Relaxed structures from a DFT study of Bi substituting for Al at the Σ7 (321)[-111] symmetric tilt grain boundary in fcc Al; one Bi atom per 0.30 nm² of boundary, pulled along its normal at 0 K with the lateral lattice held, 52-site bicrystal 4.9 Å across at its narrowest with boundaries 14 Å apart

They can include metastable forms, forms that only their symmetry keeps from distorting, and reference structures, such as a clean host or a free molecule. Many lattices were held, and may come from another functional. Learned potentials proposed many of the starting structures, and made any amorphous part.

A periodic cell (52 Al atoms), relaxed in r2SCAN with the lattice held, which leaves a tensile stress of 9.4 GPa along z:
52
Lattice="4.6057 4.3083 0 -2.3029 4.3083 0 0 0 32.8856" pbc="T T T"
Al 0.924 4.347 0.662
Al 2.69 6.983 0.817
Al 0.859 1.518 1.268
Al 3.28 4.551 2.397
Al 0.999 6.114 3.017
Al 0.953 3.349 3.613
Al -1.354 4.9 4.174
Al 3.248 6.437 4.814
Al 3.244 3.651 5.349
Al 0.936 5.178 5.975
Al 0.939 2.395 6.553
Al -1.376 3.931 7.159
Al 3.227 5.463 7.728
Al 0.915 7 8.316
Al 0.918 4.226 8.897
Al 0.914 1.455 9.504
Al -1.396 2.987 10.078
Al 3.204 4.528 10.681
Al 0.892 6.059 11.248
Al 0.885 3.284 11.834
Al -1.422 4.808 12.431
Al 3.18 6.345 13.036
Al 3.191 3.562 13.614
Al 0.89 5.102 14.204
Al 0.856 2.318 14.757
Al -1.383 3.875 15.559
Al 1.382 4.283 17.104
Al -0.387 1.648 17.26
Al 1.446 7.112 17.712
Al -0.975 4.08 18.839
Al 1.306 2.516 19.459
Al 1.353 5.281 20.056
Al 3.659 3.73 20.618
Al -0.942 2.193 21.258
Al -0.938 4.979 21.792
Al 1.368 3.451 22.419
Al 1.367 6.234 22.996
Al 3.681 4.698 23.602
Al -0.923 3.166 24.171
Al 1.39 1.629 24.759
Al 1.386 4.403 25.339
Al 1.389 7.175 25.948
Al 3.701 5.643 26.52
Al -0.9 4.102 27.123
Al 1.411 2.57 27.691
Al 1.419 5.346 28.276
Al 3.726 3.821 28.873
Al -0.878 2.284 29.48
Al -0.888 5.068 30.055
Al 1.414 3.527 30.644
Al 1.446 6.311 31.2
Al 3.684 4.753 32.005

A periodic cell (52 Al atoms), relaxed in r2SCAN with the lattice held, which leaves a tensile stress of 9.4 GPa along z:
52
Lattice="4.6057 4.3083 0 -2.3029 4.3083 0 0 0 33.3145" pbc="T T T"
Al 0.879 4.413 0.772
Al 2.602 6.927 0.821
Al 0.8 1.595 1.345
Al 3.262 4.589 2.49
Al 0.972 6.163 3.115
Al 0.926 3.403 3.717
Al -1.383 4.956 4.268
Al 3.216 6.491 4.912
Al 3.214 3.705 5.452
Al 0.903 5.231 6.075
Al 0.905 2.446 6.653
Al -1.407 3.981 7.266
Al 3.194 5.512 7.827
Al 0.88 7.05 8.42
Al 0.886 4.275 9.009
Al 0.884 1.5 9.616
Al -1.433 3.031 10.187
Al 3.171 4.574 10.794
Al 0.867 6.104 11.365
Al 0.85 3.321 11.935
Al -1.462 4.85 12.535
Al 3.165 6.395 13.196
Al 3.164 3.599 13.73
Al 0.843 5.121 14.269
Al 0.856 2.356 14.926
Al -1.366 3.905 15.76
Al 1.418 4.221 17.419
Al -0.306 1.697 17.478
Al 1.497 7.041 17.995
Al -0.961 4.041 19.143
Al 1.33 2.47 19.763
Al 1.374 5.229 20.366
Al 3.684 3.676 20.921
Al -0.914 2.141 21.56
Al -0.913 4.927 22.104
Al 1.397 3.401 22.726
Al 1.397 6.185 23.303
Al 3.708 4.65 23.915
Al -0.892 3.119 24.478
Al 1.423 1.58 25.069
Al 1.417 4.355 25.659
Al 1.419 7.13 26.265
Al 3.735 5.599 26.837
Al -0.868 4.055 27.444
Al 1.436 2.524 28.015
Al 1.454 5.308 28.586
Al 3.768 3.779 29.183
Al -0.861 2.233 29.848
Al -0.86 5.029 30.383
Al 1.465 3.507 30.914
Al 1.448 6.269 31.58
Al 3.674 4.723 32.409

A periodic cell (52 Al atoms), relaxed in PBEsol with the lattice held, which leaves a tensile stress of 0.4 GPa along z:
52
Lattice="4.6375 4.338 0 -2.3188 4.338 0 0 0 28.7938" pbc="T T T"
Al 0.913 4.323 0.531
Al 1.018 1.601 0.643
Al -1.545 3.051 0.898
Al 3.311 4.695 1.965
Al 0.984 6.271 2.416
Al 0.964 3.354 3.017
Al -1.312 4.926 3.422
Al 3.301 6.524 4.024
Al 3.306 3.733 4.6
Al 0.982 5.272 5.109
Al 0.981 2.465 5.667
Al -1.327 4.037 6.191
Al 3.297 5.586 6.734
Al 0.989 7.136 7.271
Al 0.987 4.344 7.815
Al 0.983 1.551 8.348
Al -1.317 3.102 8.895
Al 3.3 4.647 9.442
Al 0.989 6.234 9.944
Al 1.009 3.408 10.531
Al -1.352 4.94 11.023
Al 3.31 6.51 11.585
Al 3.283 3.802 12.333
Al 0.992 5.376 12.552
Al 0.959 2.318 13.23
Al -1.222 3.941 13.696
Al 1.405 4.351 14.928
Al 1.3 7.074 15.042
Al 3.862 5.622 15.296
Al -0.994 3.978 16.361
Al 1.334 2.402 16.811
Al 1.353 5.319 17.414
Al 3.629 3.748 17.819
Al -0.983 2.15 18.42
Al -0.989 4.941 18.997
Al 1.336 3.402 19.505
Al 1.337 6.209 20.064
Al 3.644 4.637 20.588
Al -0.979 3.088 21.131
Al 1.329 1.539 21.667
Al 1.331 4.33 22.212
Al 1.335 7.124 22.746
Al 3.635 5.573 23.291
Al -0.982 4.027 23.839
Al 1.328 2.441 24.34
Al 1.308 5.266 24.928
Al 3.669 3.735 25.42
Al -0.992 2.165 25.982
Al -0.966 4.871 26.729
Al 1.326 3.298 26.949
Al 1.359 6.355 27.625
Al 3.539 4.732 28.093

A periodic cell (52 Al atoms), relaxed in PBEsol with the lattice held, which leaves a tensile stress of 3.4 GPa along z:
52
Lattice="4.6375 4.338 0 -2.3188 4.338 0 0 0 29.6576" pbc="T T T"
Al 1.072 1.58 0.645
Al -1.546 3.02 0.645
Al 0.985 4.316 0.65
Al 3.472 4.734 2.02
Al 1.182 6.303 2.53
Al 1.158 3.357 3.157
Al -1.132 4.924 3.516
Al -1.15 2.184 4.189
Al 3.497 3.743 4.761
Al 1.155 5.275 5.29
Al 1.164 2.465 5.863
Al -1.152 4.036 6.402
Al 3.47 5.584 6.953
Al 1.161 7.132 7.512
Al 1.156 4.34 8.062
Al 1.151 1.548 8.613
Al -1.158 3.096 9.171
Al 3.463 4.645 9.72
Al 1.147 6.215 10.262
Al 1.156 3.405 10.835
Al -1.185 4.938 11.365
Al 3.462 6.495 11.935
Al 3.443 3.754 12.603
Al 1.154 5.321 12.969
Al 1.129 2.379 13.595
Al -1.164 3.946 14.103
Al 1.317 4.365 15.479
Al 3.849 5.66 15.472
Al 1.231 7.102 15.472
Al -1.169 3.948 16.849
Al 1.121 2.379 17.359
Al 1.145 5.325 17.986
Al 3.435 3.757 18.345
Al 3.454 6.497 19.017
Al -1.193 4.937 19.59
Al 1.15 3.406 20.118
Al 1.141 6.215 20.692
Al 3.456 4.644 21.233
Al -1.165 3.095 21.782
Al 1.144 1.548 22.34
Al 1.149 4.339 22.891
Al 1.153 7.13 23.443
Al 3.463 5.582 24
Al -1.158 4.034 24.548
Al 1.157 2.463 25.092
Al 1.148 5.272 25.664
Al 3.491 3.741 26.193
Al -1.157 2.182 26.764
Al -1.138 4.923 27.435
Al 1.152 3.356 27.798
Al 1.177 6.3 28.422
Al 3.468 4.732 28.933

A periodic cell (52 Al atoms), relaxed in PBEsol with the lattice held, which leaves a tensile stress of 5.4 GPa along z:
52
Lattice="4.6375 4.338 0 -2.3188 4.338 0 0 0 30.5214" pbc="T T T"
Al 1.101 1.58 0.673
Al -1.551 3.012 0.677
Al 1.028 4.328 0.662
Al 3.501 4.744 2.077
Al 1.203 6.299 2.633
Al 1.172 3.384 3.242
Al -1.126 4.944 3.647
Al -1.137 2.19 4.327
Al 3.504 3.746 4.904
Al 1.163 5.276 5.456
Al 1.169 2.471 6.033
Al -1.151 4.033 6.599
Al 3.473 5.581 7.161
Al 1.155 7.126 7.73
Al 1.151 4.334 8.295
Al 1.147 1.542 8.861
Al -1.171 3.088 9.43
Al 3.453 4.637 9.991
Al 1.132 6.198 10.557
Al 1.138 3.393 11.135
Al -1.203 4.923 11.686
Al 3.439 6.479 12.264
Al 3.427 3.725 12.941
Al 1.129 5.286 13.346
Al 1.099 2.371 13.959
Al -1.201 3.927 14.514
Al 1.278 4.346 15.926
Al 3.857 5.664 15.922
Al 1.204 7.095 15.926
Al -1.2 3.926 17.335
Al 1.097 2.371 17.892
Al 1.128 5.289 18.505
Al 3.427 3.729 18.904
Al 3.439 6.482 19.589
Al -1.202 4.926 20.165
Al 1.141 3.397 20.716
Al 1.135 6.202 21.294
Al 3.456 4.64 21.86
Al -1.166 3.092 22.422
Al 1.152 1.547 22.99
Al 1.157 4.339 23.557
Al 1.162 7.131 24.122
Al 3.479 5.585 24.692
Al -1.143 4.037 25.253
Al 1.178 2.476 25.819
Al 1.172 5.281 26.397
Al 3.515 3.752 26.948
Al -1.127 2.196 27.525
Al -1.115 4.949 28.209
Al 1.185 3.389 28.605
Al 1.215 6.308 29.222
Al 3.511 4.752 29.778

A periodic cell (52 Al atoms), relaxed in PBEsol with the lattice held, which leaves a tensile stress of 6.9 GPa along z:
52
Lattice="4.6375 4.338 0 -2.3188 4.338 0 0 0 31.3852" pbc="T T T"
Al 1.117 1.595 0.695
Al -1.569 3.008 0.685
Al 1.06 4.354 0.676
Al 3.533 4.766 2.133
Al 1.228 6.313 2.728
Al 1.189 3.417 3.323
Al -1.115 4.976 3.782
Al -1.123 2.206 4.46
Al 3.513 3.758 5.041
Al 1.174 5.284 5.616
Al 1.178 2.48 6.199
Al -1.146 4.035 6.791
Al 3.477 5.58 7.361
Al 1.153 7.123 7.944
Al 1.15 4.331 8.526
Al 1.146 1.538 9.109
Al -1.177 3.081 9.69
Al 3.446 4.627 10.262
Al 1.122 6.181 10.852
Al 1.125 3.378 11.437
Al -1.213 4.904 12.01
Al 3.424 6.456 12.593
Al 3.416 3.687 13.27
Al 1.111 5.245 13.726
Al 1.074 2.35 14.326
Al -1.232 3.897 14.92
Al 1.246 4.314 16.372
Al 3.875 5.659 16.375
Al 1.19 7.074 16.37
Al -1.229 3.899 17.823
Al 1.079 2.352 18.419
Al 1.117 5.249 19.017
Al 3.421 3.691 19.474
Al 3.43 6.461 20.152
Al -1.206 4.908 20.734
Al 1.132 3.382 21.308
Al 1.129 6.186 21.893
Al 3.454 4.632 22.483
Al -1.169 3.086 23.055
Al 1.154 1.544 23.635
Al 1.158 4.336 24.219
Al 1.162 7.129 24.802
Al 3.485 5.585 25.383
Al -1.137 4.04 25.956
Al 1.187 2.485 26.543
Al 1.183 5.289 27.131
Al 3.522 3.763 27.702
Al -1.114 2.21 28.285
Al -1.106 4.98 28.968
Al 1.199 3.421 29.417
Al 1.236 6.32 30.018
Al 3.541 4.773 30.616

A periodic cell (52 Al atoms), relaxed in PBEsol with the lattice held, which leaves a tensile stress of 8.2 GPa along z:
52
Lattice="4.6375 4.338 0 -2.3188 4.338 0 0 0 32.249" pbc="T T T"
Al 1.131 1.615 0.705
Al -1.584 3.002 0.695
Al 1.098 4.388 0.699
Al 3.576 4.799 2.2
Al 1.261 6.337 2.824
Al 1.218 3.457 3.414
Al -1.089 5.017 3.927
Al -1.098 2.233 4.599
Al 3.536 3.781 5.188
Al 1.2 5.305 5.779
Al 1.2 2.502 6.371
Al -1.126 4.051 6.981
Al 3.496 5.593 7.564
Al 1.169 7.134 8.158
Al 1.164 4.339 8.758
Al 1.16 1.545 9.36
Al -1.168 3.086 9.954
Al 3.454 4.628 10.537
Al 1.128 6.177 11.148
Al 1.128 3.373 11.74
Al -1.208 4.896 12.331
Al 3.426 6.443 12.921
Al 3.416 3.658 13.587
Al 1.11 5.219 14.11
Al 1.067 2.34 14.695
Al -1.251 3.877 15.315
Al 1.218 4.28 16.827
Al 3.9 5.666 16.809
Al 1.185 7.053 16.788
Al -1.269 3.863 18.318
Al 1.049 2.326 18.946
Al 1.091 5.207 19.54
Al 3.399 3.648 20.052
Al 3.408 6.433 20.72
Al -1.226 4.885 21.313
Al 1.111 3.361 21.902
Al 1.112 6.165 22.496
Al 3.439 4.617 23.106
Al -1.183 3.074 23.688
Al 1.146 1.535 24.282
Al 1.151 4.33 24.882
Al 1.155 7.125 25.489
Al 3.484 5.585 26.079
Al -1.138 4.041 26.661
Al 1.189 2.492 27.271
Al 1.191 5.296 27.863
Al 3.527 3.773 28.457
Al -1.107 2.226 29.047
Al -1.096 5.013 29.714
Al 1.21 3.453 30.233
Al 1.253 6.334 30.822
Al 3.574 4.798 31.447

A periodic cell (52 Al atoms), relaxed in PBEsol with the lattice held, which leaves a tensile stress of 9.0 GPa along z:
52
Lattice="4.6375 4.338 0 -2.3188 4.338 0 0 0 33.1128" pbc="T T T"
Al 1.106 4.399 0.685
Al 3.023 7.302 0.805
Al 1.126 1.61 1.106
Al 3.526 4.745 2.334
Al 1.24 6.295 2.95
Al 1.185 3.457 3.543
Al -1.123 5.015 4.108
Al -1.127 2.228 4.772
Al 3.509 3.768 5.344
Al 1.182 5.299 5.965
Al 1.184 2.495 6.557
Al -1.138 4.039 7.184
Al 3.493 5.582 7.775
Al 1.163 7.125 8.372
Al 1.164 4.333 8.987
Al 1.164 1.541 9.602
Al -1.167 3.085 10.197
Al 3.464 4.629 10.789
Al 1.142 6.174 11.418
Al 1.143 3.369 12.009
Al -1.182 4.9 12.631
Al 3.452 6.438 13.201
Al 3.449 3.65 13.864
Al 1.14 5.207 14.432
Al 1.083 2.371 15.026
Al -1.203 3.923 15.643
Al 1.195 7.054 16.861
Al -0.702 1.366 17.168
Al 1.214 4.264 17.297
Al -1.372 3.797 18.761
Al 0.965 2.267 19.472
Al 1.005 5.128 20.1
Al 3.338 3.588 20.65
Al 3.356 6.4 21.275
Al -1.281 4.856 21.928
Al 1.064 3.335 22.513
Al 1.085 6.144 23.108
Al 3.415 4.602 23.728
Al -1.2 3.061 24.335
Al 1.146 1.528 24.919
Al 1.153 4.329 25.546
Al 1.161 7.13 26.175
Al 3.506 5.595 26.759
Al -1.108 4.055 27.365
Al 1.221 2.513 27.987
Al 1.244 5.323 28.579
Al 3.587 3.801 29.17
Al -1.051 2.257 29.822
Al -1.03 5.07 30.44
Al 1.301 3.53 30.996
Al 1.341 6.392 31.627
Al 3.684 4.865 32.33

A periodic cell (52 Al atoms), relaxed in PBEsol with the lattice held, which leaves a tensile stress of 9.5 GPa along z:
52
Lattice="4.6375 4.338 0 -2.3188 4.338 0 0 0 33.9767" pbc="T T T"
Al 1.116 4.453 0.741
Al 2.984 7.288 0.889
Al 1.119 1.652 1.311
Al 3.524 4.753 2.472
Al 1.248 6.312 3.092
Al 1.19 3.493 3.714
Al -1.122 5.047 4.295
Al -1.131 2.25 4.958
Al 3.506 3.784 5.525
Al 1.185 5.316 6.172
Al 1.184 2.506 6.762
Al -1.142 4.045 7.4
Al 3.493 5.588 7.998
Al 1.158 7.13 8.601
Al 1.16 4.335 9.223
Al 1.162 1.54 9.846
Al -1.172 3.081 10.449
Al 3.462 4.624 11.046
Al 1.137 6.163 11.685
Al 1.134 3.352 12.275
Al -1.186 4.883 12.922
Al 3.45 6.417 13.49
Al 3.441 3.621 14.153
Al 1.129 5.174 14.735
Al 1.07 2.356 15.356
Al -1.207 3.914 15.976
Al 1.198 7.015 17.139
Al -0.668 1.38 17.558
Al 1.198 4.211 17.71
Al -1.431 3.742 19.215
Al 0.9 2.21 19.978
Al 0.938 5.047 20.643
Al 3.295 3.529 21.235
Al 3.325 6.365 21.828
Al -1.316 4.828 22.537
Al 1.03 3.312 23.133
Al 1.069 6.13 23.719
Al 3.396 4.592 24.361
Al -1.218 3.052 24.986
Al 1.145 1.523 25.56
Al 1.153 4.328 26.209
Al 1.157 7.132 26.861
Al 3.522 5.606 27.436
Al -1.09 4.066 28.056
Al 1.235 2.528 28.707
Al 1.275 5.347 29.29
Al 3.624 3.831 29.88
Al -1.021 2.293 30.601
Al -0.989 5.131 31.193
Al 1.371 3.615 31.777
Al 1.405 6.453 32.452
Al 3.738 4.922 33.214

A periodic cell (52 Al atoms), relaxed in PBEsol with the lattice held, which leaves a tensile stress of 9.6 GPa along z:
52
Lattice="4.6375 4.338 0 -2.3188 4.338 0 0 0 34.1926" pbc="T T T"
Al 1.126 4.466 0.761
Al 2.973 7.28 0.904
Al 1.121 1.661 1.348
Al 3.532 4.757 2.507
Al 1.253 6.316 3.126
Al 1.198 3.501 3.76
Al -1.116 5.055 4.342
Al -1.128 2.256 5.002
Al 3.51 3.79 5.569
Al 1.191 5.322 6.225
Al 1.186 2.512 6.813
Al -1.139 4.052 7.453
Al 3.496 5.595 8.051
Al 1.16 7.137 8.655
Al 1.162 4.341 9.28
Al 1.165 1.545 9.907
Al -1.171 3.087 10.512
Al 3.462 4.629 11.11
Al 1.137 6.168 11.751
Al 1.134 3.356 12.342
Al -1.189 4.887 12.99
Al 3.452 6.422 13.564
Al 3.442 3.624 14.227
Al 1.124 5.177 14.8
Al 1.07 2.363 15.438
Al -1.206 3.924 16.062
Al 1.203 7.016 17.21
Al -0.65 1.398 17.663
Al 1.2 4.212 17.807
Al -1.425 3.75 19.33
Al 0.902 2.218 20.106
Al 0.926 5.044 20.807
Al 3.295 3.534 21.385
Al 3.33 6.377 21.964
Al -1.32 4.834 22.704
Al 1.031 3.318 23.3
Al 1.077 6.141 23.874
Al 3.398 4.601 24.53
Al -1.215 3.061 25.158
Al 1.156 1.534 25.725
Al 1.159 4.338 26.385
Al 1.164 7.142 27.04
Al 3.534 5.615 27.606
Al -1.08 4.073 28.236
Al 1.242 2.533 28.891
Al 1.289 5.356 29.464
Al 3.638 3.84 30.064
Al -1.011 2.3 30.799
Al -0.973 5.143 31.378
Al 1.392 3.631 31.964
Al 1.419 6.459 32.659
Al 3.752 4.929 33.427

A periodic cell (52 Al atoms), relaxed in RPBE with the lattice held, which leaves a tensile stress of 0.4 GPa along z:
52
Lattice="4.6915 4.3885 0 -2.3458 4.3885 0 0 0 29.1288" pbc="T T T"
Al 0.901 4.377 0.521
Al 1.012 1.624 0.66
Al -1.578 3.095 0.966
Al 3.318 4.75 1.99
Al 0.957 6.34 2.448
Al 0.939 3.401 3.049
Al -1.365 4.991 3.474
Al 3.303 6.603 4.073
Al 3.306 3.779 4.655
Al 0.957 5.337 5.172
Al 0.956 2.501 5.735
Al -1.379 4.089 6.267
Al 3.299 5.656 6.814
Al 0.964 7.222 7.356
Al 0.96 4.399 7.908
Al 0.957 1.573 8.445
Al -1.369 3.142 9
Al 3.3 4.705 9.551
Al 0.962 6.31 10.059
Al 0.987 3.453 10.656
Al -1.408 4.999 11.15
Al 3.308 6.592 11.717
Al 3.282 3.854 12.495
Al 0.964 5.449 12.699
Al 0.919 2.339 13.379
Al -1.258 3.994 13.86
Al 1.44 4.393 15.086
Al 1.329 7.146 15.226
Al 3.92 5.675 15.53
Al -0.975 4.022 16.555
Al 1.384 2.431 17.015
Al 1.402 5.368 17.614
Al 3.707 3.779 18.038
Al -0.961 2.167 18.637
Al -0.966 4.99 19.22
Al 1.384 3.433 19.737
Al 1.386 6.271 20.299
Al 3.721 4.682 20.832
Al -0.958 3.114 21.379
Al 1.378 1.548 21.921
Al 1.38 4.371 22.473
Al 1.384 7.197 23.011
Al 3.709 5.627 23.565
Al -0.959 4.064 24.116
Al 1.379 2.458 24.623
Al 1.353 5.316 25.222
Al 3.749 3.77 25.715
Al -0.968 2.176 26.28
Al -0.941 4.912 27.062
Al 1.376 3.317 27.264
Al 1.423 6.431 27.944
Al 3.597 4.775 28.424

A periodic cell (52 Al atoms), relaxed in RPBE with the lattice held, which leaves a tensile stress of 3.0 GPa along z:
52
Lattice="4.6915 4.3885 0 -2.3458 4.3885 0 0 0 30.0027" pbc="T T T"
Al 0.982 4.359 0.645
Al 1.074 1.591 0.665
Al -1.58 3.05 0.697
Al 3.49 4.775 2.049
Al 1.167 6.359 2.567
Al 1.144 3.392 3.192
Al -1.174 4.978 3.571
Al 3.5 6.593 4.238
Al 3.509 3.779 4.819
Al 1.142 5.328 5.356
Al 1.15 2.487 5.933
Al -1.192 4.075 6.481
Al 3.483 5.642 7.036
Al 1.148 7.207 7.6
Al 1.142 4.383 8.157
Al 1.138 1.558 8.713
Al -1.197 3.124 9.28
Al 3.478 4.691 9.833
Al 1.134 6.28 10.379
Al 1.145 3.437 10.96
Al -1.228 4.985 11.495
Al 3.476 6.563 12.074
Al 3.459 3.791 12.762
Al 1.139 5.378 13.111
Al 1.114 2.394 13.752
Al -1.189 3.985 14.273
Al 1.354 4.414 15.645
Al 3.916 5.725 15.707
Al 1.263 7.183 15.666
Al -1.15 4 17.051
Al 1.174 2.416 17.569
Al 1.197 5.381 18.193
Al 3.514 3.795 18.573
Al -1.161 2.182 19.239
Al -1.17 4.996 19.82
Al 1.197 3.446 20.358
Al 1.189 6.287 20.934
Al 3.531 4.698 21.483
Al -1.144 3.131 22.037
Al 1.191 1.565 22.601
Al 1.196 4.39 23.159
Al 1.2 7.215 23.714
Al 3.534 5.649 24.28
Al -1.141 4.083 24.835
Al 1.203 2.492 25.38
Al 1.191 5.336 25.962
Al 3.564 3.787 26.497
Al -1.14 2.209 27.074
Al -1.124 4.98 27.765
Al 1.196 3.395 28.112
Al 1.221 6.378 28.752
Al 3.523 4.788 29.274

A periodic cell (52 Al atoms), relaxed in RPBE with the lattice held, which leaves a tensile stress of 4.8 GPa along z:
52
Lattice="4.6915 4.3885 0 -2.3458 4.3885 0 0 0 30.8766" pbc="T T T"
Al 1.103 1.595 0.685
Al -1.589 3.039 0.708
Al 1.025 4.376 0.662
Al 3.528 4.794 2.104
Al 1.2 6.364 2.672
Al 1.171 3.423 3.281
Al -1.156 5.003 3.701
Al -1.166 2.215 4.38
Al 3.528 3.787 4.964
Al 1.162 5.333 5.523
Al 1.167 2.495 6.104
Al -1.181 4.075 6.68
Al 3.497 5.642 7.245
Al 1.151 7.204 7.819
Al 1.147 4.38 8.392
Al 1.143 1.555 8.964
Al -1.202 3.117 9.54
Al 3.475 4.684 10.106
Al 1.127 6.264 10.677
Al 1.135 3.424 11.262
Al -1.237 4.969 11.82
Al 3.46 6.544 12.403
Al 3.452 3.757 13.101
Al 1.122 5.337 13.492
Al 1.091 2.386 14.115
Al -1.218 3.964 14.688
Al 1.319 4.395 16.099
Al 1.242 7.176 16.124
Al 3.933 5.731 16.156
Al -1.181 3.978 17.545
Al 1.149 2.409 18.11
Al 1.178 5.349 18.718
Al 3.503 3.769 19.141
Al 3.513 6.557 19.818
Al -1.18 4.985 20.402
Al 1.185 3.438 20.962
Al 1.18 6.276 21.543
Al 3.528 4.697 22.117
Al -1.151 3.13 22.683
Al 1.194 1.568 23.258
Al 1.199 4.392 23.829
Al 1.202 7.217 24.401
Al 3.547 5.654 24.979
Al -1.131 4.087 25.543
Al 1.218 2.507 26.115
Al 1.209 5.346 26.7
Al 3.581 3.801 27.258
Al -1.117 2.226 27.841
Al -1.109 5.013 28.538
Al 1.221 3.432 28.93
Al 1.251 6.383 29.552
Al 3.561 4.805 30.125

A periodic cell (52 Al atoms), relaxed in RPBE with the lattice held, which leaves a tensile stress of 6.2 GPa along z:
52
Lattice="4.6915 4.3885 0 -2.3458 4.3885 0 0 0 31.7504" pbc="T T T"
Al 1.106 1.607 0.725
Al -1.619 3.03 0.723
Al 1.047 4.398 0.679
Al 3.549 4.809 2.169
Al 1.219 6.373 2.773
Al 1.183 3.454 3.369
Al -1.15 5.033 3.84
Al -1.156 2.23 4.519
Al 3.534 3.799 5.108
Al 1.17 5.342 5.69
Al 1.173 2.506 6.278
Al -1.178 4.079 6.877
Al 3.5 5.644 7.452
Al 1.15 7.205 8.039
Al 1.147 4.38 8.628
Al 1.143 1.554 9.218
Al -1.207 3.114 9.807
Al 3.47 4.679 10.385
Al 1.118 6.252 10.978
Al 1.124 3.415 11.57
Al -1.244 4.957 12.149
Al 3.449 6.528 12.74
Al 3.445 3.726 13.433
Al 1.108 5.305 13.877
Al 1.073 2.379 14.486
Al -1.245 3.949 15.1
Al 1.292 4.378 16.556
Al 3.96 5.745 16.597
Al 1.234 7.171 16.597
Al -1.209 3.965 18.044
Al 1.124 2.401 18.647
Al 1.16 5.321 19.245
Al 3.492 3.741 19.718
Al 3.5 6.544 20.394
Al -1.19 4.976 20.983
Al 1.174 3.432 21.565
Al 1.171 6.269 22.154
Al 3.522 4.696 22.753
Al -1.155 3.131 23.328
Al 1.196 1.571 23.914
Al 1.198 4.395 24.505
Al 1.202 7.221 25.094
Al 3.551 5.66 25.682
Al -1.125 4.095 26.261
Al 1.227 2.522 26.853
Al 1.221 5.359 27.446
Al 3.591 3.818 28.024
Al -1.102 2.246 28.615
Al -1.1 5.047 29.317
Al 1.238 3.47 29.752
Al 1.273 6.398 30.359
Al 3.586 4.827 30.978

A periodic cell (52 Al atoms), relaxed in RPBE with the lattice held, which leaves a tensile stress of 7.2 GPa along z:
52
Lattice="4.6915 4.3885 0 -2.3458 4.3885 0 0 0 32.6243" pbc="T T T"
Al 1.01 4.408 0.629
Al 3.001 7.367 0.829
Al 1.045 1.591 1.046
Al 3.441 4.751 2.261
Al 1.12 6.323 2.87
Al 1.063 3.451 3.464
Al -1.273 5.023 4.008
Al 3.411 6.595 4.666
Al 3.404 3.766 5.238
Al 1.048 5.313 5.858
Al 1.048 2.473 6.445
Al -1.307 4.04 7.074
Al 3.376 5.6 7.651
Al 1.02 7.161 8.248
Al 1.021 4.334 8.847
Al 1.014 1.508 9.459
Al -1.336 3.066 10.051
Al 3.337 4.631 10.656
Al 0.986 6.199 11.248
Al 0.985 3.361 11.852
Al -1.384 4.902 12.434
Al 3.311 6.473 13.054
Al 3.318 3.653 13.728
Al 0.967 5.225 14.206
Al 0.932 2.321 14.815
Al -1.367 3.893 15.516
Al 1.32 4.37 16.943
Al -0.67 1.405 17.139
Al 1.285 7.185 17.339
Al -1.111 4.023 18.569
Al 1.214 2.453 19.176
Al 1.27 5.328 19.769
Al 3.606 3.756 20.311
Al -1.077 2.184 20.971
Al -1.07 5.013 21.545
Al 1.287 3.467 22.162
Al 1.287 6.307 22.75
Al 3.642 4.739 23.379
Al -1.039 3.179 23.956
Al 1.317 1.619 24.555
Al 1.317 4.445 25.153
Al 1.324 7.272 25.765
Al 3.676 5.714 26.357
Al -0.997 4.149 26.961
Al 1.354 2.581 27.555
Al 1.356 5.418 28.158
Al 3.725 3.878 28.738
Al -0.969 2.307 29.361
Al -0.976 5.128 30.034
Al 1.376 3.558 30.514
Al 1.411 6.459 31.12
Al 3.71 4.887 31.825

A periodic cell (52 Al atoms), relaxed in RPBE with the lattice held, which leaves a tensile stress of 8.0 GPa along z:
52
Lattice="4.6915 4.3885 0 -2.3458 4.3885 0 0 0 33.4982" pbc="T T T"
Al 0.988 4.41 0.64
Al 2.933 7.294 0.861
Al 0.994 1.569 1.217
Al 3.398 4.706 2.359
Al 1.087 6.288 2.978
Al 1.018 3.441 3.598
Al -1.324 5.011 4.164
Al 3.355 6.576 4.826
Al 3.349 3.738 5.391
Al 0.992 5.287 6.036
Al 0.99 2.446 6.624
Al -1.371 4.008 7.268
Al 3.315 5.568 7.853
Al 0.951 7.129 8.461
Al 0.955 4.3 9.066
Al 0.947 1.473 9.706
Al -1.41 3.031 10.292
Al 3.263 4.597 10.919
Al 0.911 6.159 11.515
Al 0.903 3.325 12.13
Al -1.459 4.866 12.715
Al 3.231 6.428 13.356
Al 3.241 3.595 13.994
Al 0.886 5.161 14.553
Al 0.844 2.29 15.141
Al -1.452 3.863 15.902
Al 1.352 4.366 17.389
Al -0.593 1.483 17.609
Al 1.345 7.206 17.966
Al -1.059 4.069 19.107
Al 1.253 2.487 19.726
Al 1.32 5.333 20.347
Al 3.663 3.764 20.913
Al -1.016 2.199 21.574
Al -1.011 5.036 22.14
Al 1.346 3.487 22.787
Al 1.349 6.328 23.372
Al 3.709 4.766 24.019
Al -0.978 3.206 24.602
Al 1.387 1.646 25.21
Al 1.384 4.474 25.816
Al 1.392 7.301 26.458
Al 3.75 5.745 27.042
Al -0.924 4.178 27.669
Al 1.428 2.616 28.266
Al 1.437 5.45 28.878
Al 3.799 3.91 29.466
Al -0.891 2.347 30.105
Al -0.9 5.18 30.744
Al 1.454 3.613 31.303
Al 1.497 6.484 31.89
Al 3.791 4.911 32.653
